Relaxed structures from a DFT study of Ti(NH)Cl4 adsorbed on N/Ti-terminated TiN(100)

They can include metastable forms and reference structures, such as a clean host or a free molecule. Learned potentials proposed many of the starting structures, and made any amorphous part.

A slab (Cl4HN49Ti49), relaxed in rev-vdW-DF2 with the first 48 atoms held:
103
Lattice="10.7848 0 0 -4.148 9.9552 0 0 0 25" pbc="T T F"
N 0.01 0 6
Ti 2.084 0.415 6
N 4.158 0.83 6
Ti 6.232 1.244 6
N 8.306 1.659 6
Ti -0.405 2.074 6
N 1.669 2.489 6
Ti 3.743 2.904 6
N 5.817 3.318 6
Ti 7.891 3.733 6
N -0.82 4.148 6
Ti 1.254 4.563 6
N 3.328 4.978 6
Ti 5.402 5.392 6
N 7.476 5.807 6
Ti -1.234 6.222 6
N 0.84 6.637 6
Ti 2.914 7.052 6
N 4.988 7.466 6
Ti 7.062 7.881 6
N -1.649 8.296 6
Ti 0.425 8.711 6
N 2.499 9.126 6
Ti 4.573 9.54 6
Ti 0.01 0 8.115
N 2.084 0.415 8.115
Ti 4.158 0.83 8.115
N 6.232 1.244 8.115
Ti 8.306 1.659 8.115
N -0.405 2.074 8.115
Ti 1.669 2.489 8.115
N 3.743 2.904 8.115
Ti 5.817 3.318 8.115
N 7.891 3.733 8.115
Ti -0.82 4.148 8.115
N 1.254 4.563 8.115
Ti 3.328 4.978 8.115
N 5.402 5.392 8.115
Ti 7.476 5.807 8.115
N -1.234 6.222 8.115
Ti 0.84 6.637 8.115
N 2.914 7.052 8.115
Ti 4.988 7.466 8.115
N 7.062 7.881 8.115
Ti -1.649 8.296 8.115
N 0.425 8.711 8.115
Ti 2.499 9.126 8.115
N 4.573 9.54 8.115
Ti 2.068 0.38 10.217
N 4.155 0.828 10.243
Ti 6.24 1.238 10.212
N 8.307 1.656 10.241
Ti -0.402 2.047 10.217
N 1.67 2.485 10.243
Ti 3.744 2.905 10.22
N 5.817 3.321 10.242
Ti 7.887 3.758 10.218
N -0.82 4.151 10.241
Ti 1.248 4.571 10.212
N 3.333 4.98 10.243
Ti 5.419 5.423 10.222
Ti -1.269 6.253 10.215
N 0.838 6.638 10.242
Ti 2.941 7.06 10.219
Ti 0.388 8.701 10.225
N 2.498 9.124 10.244
Ti 4.608 9.514 10.22
N 7.474 5.815 10.259
N 5.001 7.468 10.272
N -1.657 8.296 10.264
N -4.135 9.946 10.259
Ti 7.071 7.883 10.368
Ti 4.162 0.841 12.232
Ti 8.296 1.663 12.226
Ti 1.677 2.504 12.23
Ti 5.81 3.307 12.231
Ti -0.81 4.14 12.225
Ti 3.327 4.971 12.234
Ti 0.847 6.628 12.228
Ti 2.496 9.132 12.231
N 2.1 0.448 12.311
N -0.409 2.103 12.323
N 7.896 3.703 12.323
N 5.388 5.369 12.324
N -1.211 6.2 12.307
N 2.889 7.045 12.33
N 4.554 9.553 12.32
Ti -0.002 0.05 12.373
N 6.232 1.244 12.372
N 3.743 2.903 12.377
N 1.254 4.564 12.373
Ti 7.482 5.754 12.373
Ti 4.941 7.456 12.406
N 0.447 8.716 12.364
N 7.068 7.882 12.548
Ti -1.605 8.305 12.504
N -1.693 8.285 14.455
Cl -0.045 0.309 14.799
Cl 7.544 5.5 14.8
Cl 4.733 7.416 14.819
Ti 7.297 7.928 14.764
H -0.98 8.421 15.178
Cl 7.41 7.951 17.018

A slab (Cl4HN49Ti49), relaxed in rev-vdW-DF2 with the first 48 atoms held:
103
Lattice="10.7848 0 0 -4.148 9.9552 0 0 0 25" pbc="T T F"
N 0.01 0 6
Ti 2.084 0.415 6
N 4.158 0.83 6
Ti 6.232 1.244 6
N 8.306 1.659 6
Ti -0.405 2.074 6
N 1.669 2.489 6
Ti 3.743 2.904 6
N 5.817 3.318 6
Ti 7.891 3.733 6
N -0.82 4.148 6
Ti 1.254 4.563 6
N 3.328 4.978 6
Ti 5.402 5.392 6
N 7.476 5.807 6
Ti -1.234 6.222 6
N 0.84 6.637 6
Ti 2.914 7.052 6
N 4.988 7.466 6
Ti 7.062 7.881 6
N -1.649 8.296 6
Ti 0.425 8.711 6
N 2.499 9.126 6
Ti 4.573 9.54 6
Ti 0.01 0 8.115
N 2.084 0.415 8.115
Ti 4.158 0.83 8.115
N 6.232 1.244 8.115
Ti 8.306 1.659 8.115
N -0.405 2.074 8.115
Ti 1.669 2.489 8.115
N 3.743 2.904 8.115
Ti 5.817 3.318 8.115
N 7.891 3.733 8.115
Ti -0.82 4.148 8.115
N 1.254 4.563 8.115
Ti 3.328 4.978 8.115
N 5.402 5.392 8.115
Ti 7.476 5.807 8.115
N -1.234 6.222 8.115
Ti 0.84 6.637 8.115
N 2.914 7.052 8.115
Ti 4.988 7.466 8.115
N 7.062 7.881 8.115
Ti -1.649 8.296 8.115
N 0.425 8.711 8.115
Ti 2.499 9.126 8.115
N 4.573 9.54 8.115
Ti 6.212 1.239 10.22
N 8.309 1.659 10.242
Ti -0.375 2.054 10.225
Ti 3.727 2.879 10.227
N 5.814 3.317 10.244
Ti 7.898 3.729 10.218
N -0.818 4.146 10.242
Ti 1.257 4.542 10.22
N 3.329 4.974 10.244
Ti 5.403 5.392 10.222
N 7.476 5.81 10.243
Ti -1.237 6.242 10.22
N 0.838 6.639 10.242
Ti 2.907 7.056 10.218
N 4.991 7.467 10.243
Ti 7.078 7.906 10.227
Ti 0.395 8.73 10.225
N 2.496 9.126 10.242
Ti 4.593 9.546 10.22
N 0.018 0 10.261
Ti 2.084 0.415 10.283
N 4.15 0.829 10.261
N 1.672 2.482 10.261
N -1.652 8.303 10.261
Ti 8.305 1.662 12.231
Ti 5.821 3.322 12.236
Ti -0.822 4.148 12.231
Ti 3.331 4.982 12.236
Ti 7.474 5.802 12.236
Ti 0.842 6.637 12.231
Ti 4.984 7.462 12.236
Ti 2.5 9.123 12.231
N 6.253 1.249 12.335
N -0.421 2.085 12.328
N 3.756 2.923 12.332
N 1.251 4.584 12.335
N -1.231 6.201 12.335
N 7.048 7.861 12.332
N 0.441 8.7 12.328
N 4.552 9.536 12.335
N 2.084 0.415 12.434
Ti 4.179 0.835 12.363
Ti 1.666 2.51 12.363
N 7.892 3.732 12.375
N 5.402 5.392 12.378
N 2.913 7.052 12.375
Ti -1.646 8.274 12.363
Ti 6.626 9.95 12.363
Cl 4.419 0.881 14.846
Cl 1.617 2.75 14.846
Cl -1.597 8.035 14.846
Cl 6.385 9.903 14.846
Ti 2.084 0.415 15.348
N 2.084 0.415 17.016
H 2.084 0.415 18.038
